Relaxed point defects in InTe (Fm-3m)

Each is one defect in a periodic cell, named by the atoms that it adds and removes. Nearby atoms may have rearranged, and its site needn't be the most stable one. Unless it was free, the lattice is the bulk crystal's, which may come from another functional.

One Te vacancy (In27Te26), relaxed in r2SCAN+rVV10:
53
Lattice="-9.2853 0 9.2853 9.2853 -9.2853 0 0 9.2853 9.2853" pbc="T T T"
In 6.199 -9.249 3.095
In 3.095 -6.165 3.095
Te 6.226 -6.165 3.095
In -0.009 -3.08 3.095
Te 3.095 -3.144 3.095
Te -0.001 -0.035 3.095
In 3.095 -9.249 6.199
In -0.005 -6.164 6.195
Te 3.095 -6.165 6.226
In 6.194 -6.164 6.195
In -3.1 -3.059 6.185
Te 0.017 -3.087 6.173
In 3.095 -3.08 6.199
Te 6.173 -3.087 6.173
Te -3.113 0.043 6.173
In 0.005 0.015 6.185
Te 3.095 -0.035 6.191
Te -0.031 3.121 6.221
Te 3.095 3.121 9.25
In 0.005 -9.27 9.291
In -3.091 -6.164 9.281
Te -0.031 -6.164 9.255
In -6.19 -3.08 9.277
Te -3.113 -3.087 9.303
In 0.005 -3.059 9.29
In 6.185 -3.059 9.29
Te 3.095 -3.009 9.285
Te -6.19 -0.035 9.285
In -3.1 0.015 9.291
Te 0.017 0.043 9.303
In 3.095 0.037 9.277
Te 6.173 0.043 9.303
Te -3.065 3.121 9.255
In -0.005 3.121 9.281
Te 0.017 6.199 9.303
In -6.19 3.121 9.429
In -3.087 -3.08 12.381
Te -0.001 -3.009 12.381
Te -3.095 -0.035 12.381
In -0.009 0.037 12.381
Te 3.095 0.097 12.381
In -6.19 1.123 12.381
In -9.142 3.121 12.381
In -3.239 3.121 12.381
Te -0.036 3.121 12.381
In -6.19 5.127 12.381
Te -3.095 6.276 12.381
In -6.19 3.121 15.332
In 0.005 -3.059 15.471
In -3.1 0.015 15.471
Te 0.017 0.043 15.458
Te -3.065 3.121 15.506
Te -6.19 6.276 15.476
